Relaxed point defects in TiMoC2 (I41/amd)

Each is one defect in a periodic cell, named by the atoms that it adds and removes. Nearby atoms may have rearranged, and its site needn't be the most stable one. Unless it was free, the lattice is the bulk crystal's, which may come from another functional.

One interstitial H atom (C20HMo10Ti10), relaxed in r2SCAN with the lattice free:
41
Lattice="-4.364 -13.0257 0.0148 13.0662 17.3762 -0.0116 6.5509 19.532 4.3412" pbc="T T T"
C -0.02 -2.168 0.048
Mo 2.198 2.157 0.034
C 4.374 2.174 0.027
C 8.697 6.524 0.037
C 0.024 -6.49 0.05
Mo -1.964 -6.436 0.128
Mo 2.061 -2.175 0.111
Ti 4.346 0.014 0.053
Ti 8.682 8.62 0.087
C 8.678 10.886 0.08
Mo 10.849 17.424 1.91
C 8.738 13.042 2.141
Mo 6.518 13.072 2.127
C 13.067 21.697 2.144
C 2.195 2.18 2.212
Mo 2.259 4.315 2.152
C 4.387 4.343 2.158
C 2.207 6.504 2.221
Ti 4.383 6.485 2.238
C 4.368 8.69 2.162
Mo 6.425 8.651 2.194
Ti 4.346 10.911 2.216
C 6.536 10.863 2.208
Ti 8.718 10.854 2.219
Mo 11.015 13.032 2.187
Ti 8.761 15.211 2.156
C 10.901 15.22 2.215
C 13.041 17.388 2.169
C 10.891 19.532 2.201
Ti 13.065 19.521 2.165
H 15.829 29.827 3.699
Ti 6.568 15.218 4.322
C 8.713 15.211 4.327
C 8.728 19.521 4.336
Mo 13.156 21.667 4.295
Ti 10.913 23.839 4.288
C 13.085 23.885 4.261
Ti 15.26 23.912 4.317
Mo 12.981 26.095 4.3
C 17.464 32.568 4.315
C 4.374 10.868 4.351
